Relaxed structures: C2/m ZnV2O6(201) on Fm-3m HfO2(111)

1 cell of ZnV2O6(201) on 3 of HfO2(111), with [010] along [10-1]; the film is strained by +1.9% and −0.7% in the plane and +0.0% along its normal. The learned potential PET-MAD placed the film on the substrate, for up to three pairs of terminations. DFT then relaxed up to 6 Å on each side of the interface, with the rest of the substrate held and the rest of the film rigid, and the same atoms of each slab alone.

The interface (21 Hf, 84 O, 14 V and 7 Zn atoms), relaxed in r2SCAN+rVV10:
126
Lattice="3.5624 0 0 -1.7812 9.2553 0 0 0 56" pbc="T T F"
O 0.002 2.056 7.422
O 1.783 5.141 7.422
O 0.002 8.227 7.422
Hf 1.778 3.079 8.221
Hf -0.003 6.164 8.221
Hf 1.778 9.249 8.221
O 1.782 1.027 8.953
O 0.001 4.112 8.953
O 1.782 7.197 8.953
O 1.781 3.083 10.355
O 0 6.168 10.355
O -1.781 9.254 10.355
Hf 1.775 1.026 11.097
Hf -0.006 4.111 11.097
Hf 1.775 7.197 11.097
O 0 2.055 11.825
O 1.781 5.14 11.825
O 0 8.225 11.825
O 1.781 1.028 13.292
O 0 4.114 13.292
O 1.781 7.199 13.292
Hf 0 2.057 14.019
Hf 1.781 5.142 14.019
Hf 0 8.227 14.019
O 0 0 14.746
O 1.781 3.085 14.746
O 0 6.17 14.746
O 0 2.057 16.201
O 1.781 5.142 16.201
O 0 8.227 16.201
Hf 0 0 16.928
Hf 1.781 3.085 16.928
Hf 0 6.17 16.928
O 1.781 1.028 17.655
O 0 4.114 17.655
O 1.781 7.199 17.655
O 0 0 19.109
O 1.781 3.085 19.109
O 0 6.17 19.109
Hf 1.781 1.028 19.837
Hf 0 4.114 19.837
Hf 1.781 7.199 19.837
O 0 2.057 20.564
O 1.781 5.142 20.564
O 0 8.227 20.564
O 0 4.117 22.033
O 1.781 7.204 21.987
O 1.781 1.02 22.074
Hf 0 2.102 22.759
Hf 1.781 5.169 22.769
Hf 0 8.193 22.752
O 1.781 3.123 23.504
O 0 6.226 23.497
O 1.781 9.124 23.58
O 0 2.032 24.842
O 1.781 5.222 24.842
O 0 8.132 25.299
Hf -0.001 0.192 25.68
Hf 1.781 3.152 25.704
Hf 0 6.051 25.762
O 0 4.027 26.292
O 1.781 1.222 26.469
O 1.782 6.165 27.027
O 1.78 8.588 27.546
O 1.78 3.561 28.219
Zn 1.783 5.507 28.831
O -0.001 1.687 28.906
V 1.78 2.152 29.134
V 1.78 8.87 29.157
O 1.78 0.132 29.337
O 1.78 7.31 29.795
O -0.002 5.096 30.079
O 1.78 2.568 30.743
O -0.002 0.168 31.32
V -0.002 5.348 31.739
Zn 0 2.014 31.948
O -0.002 7.393 31.858
O 1.779 5.826 32.021
V 1.779 7.887 32.056
O -0.002 3.865 32.532
O 1.777 1.528 33.216
O 1.78 8.232 33.675
O -0.001 5.925 34.221
V 1.777 1.835 34.846
O 1.778 3.928 34.787
Zn -0.005 7.757 34.924
V -0.002 4.424 34.996
O -0.005 2.33 35.054
O 1.776 0.335 35.621
O 1.775 7.281 36.166
O -0.002 4.731 36.637
O 1.78 2.423 37.183
O -0.003 0.426 37.749
V 1.777 7.588 37.808
Zn 1.776 4.255 37.886
V 1.779 0.922 37.958
O -0.005 8.083 38.016
O 1.776 6.088 38.583
O -0.006 3.779 39.129
O 1.78 1.228 39.599
O 1.78 8.177 40.145
O -0.003 6.179 40.711
Zn -0.005 0.753 40.848
V -0.004 4.086 40.77
V 1.779 6.676 40.92
O 1.776 4.581 40.978
O -0.006 2.586 41.545
O 1.775 0.277 42.091
O 1.78 6.982 42.561
O -0.004 4.671 43.089
V 1.773 0.564 43.735
O 1.774 2.689 43.653
V -0.007 3.147 43.811
Zn 0.004 6.498 43.789
O -0.008 1.086 43.939
O -0.007 8.318 44.446
O 1.773 6.032 45.011
O -0.005 3.456 45.471
O 1.776 1.195 46.196
Zn 1.777 3.07 46.452
V 1.772 6.302 46.65
O 1.774 8.334 46.81
O -0.008 6.769 47.006
V -0.008 8.924 47.064
O 1.772 4.761 47.339
O 1.775 0.069 48.576

The strained slab of C2/m ZnV2O6(201) alone (42 O, 14 V and 7 Zn atoms), relaxed in r2SCAN+rVV10:
63
Lattice="3.5624 0 0 -1.7812 9.2553 0 0 0 34.56" pbc="T T F"
O 1.78 8.46 6.582
O 1.78 3.746 7.839
V 1.78 8.852 8.099
O -0.002 1.732 8.178
O 1.78 0.18 8.376
V 1.78 2.207 8.528
Zn 1.78 5.45 8.701
O 1.779 7.32 8.96
O -0.002 5.059 9.699
O 1.78 2.472 10.173
O -0.003 0.199 10.716
O -0.003 7.429 11.234
Zn 0.002 2.02 11.371
V -0.001 5.365 11.357
V 1.778 7.955 11.434
O 1.779 5.838 11.511
O -0.003 3.843 12.083
O 1.776 1.523 12.627
O 1.778 8.236 13.079
O -0.003 5.928 13.625
V 1.776 1.838 14.25
O 1.777 3.931 14.191
Zn -0.006 7.76 14.328
V -0.004 4.428 14.4
O -0.006 2.333 14.458
O 1.774 0.338 15.025
O 1.774 7.284 15.57
O -0.003 4.734 16.041
O 1.778 2.426 16.587
O -0.005 0.429 17.153
V 1.776 7.591 17.212
Zn 1.775 4.258 17.29
V 1.777 0.926 17.362
O -0.006 8.086 17.42
O 1.774 6.091 17.987
O -0.008 3.782 18.533
O 1.778 1.232 19.003
O 1.778 8.18 19.549
O -0.005 6.182 20.115
V -0.005 4.089 20.174
Zn -0.006 0.756 20.252
V 1.777 6.679 20.324
O 1.775 4.584 20.382
O -0.007 2.589 20.949
O 1.774 0.28 21.495
O 1.778 6.985 21.965
O -0.006 4.675 22.493
V 1.772 0.567 23.139
O 1.773 2.692 23.057
V -0.009 3.151 23.215
Zn 0.002 6.502 23.194
O -0.009 1.089 23.343
O -0.009 8.322 23.85
O 1.771 6.035 24.416
O -0.007 3.459 24.875
O 1.774 1.199 25.6
Zn 1.776 3.073 25.856
V 1.77 6.306 26.054
O 1.772 8.337 26.214
O -0.01 6.772 26.41
V -0.009 8.927 26.468
O 1.771 4.764 26.743
O 1.774 0.072 27.98
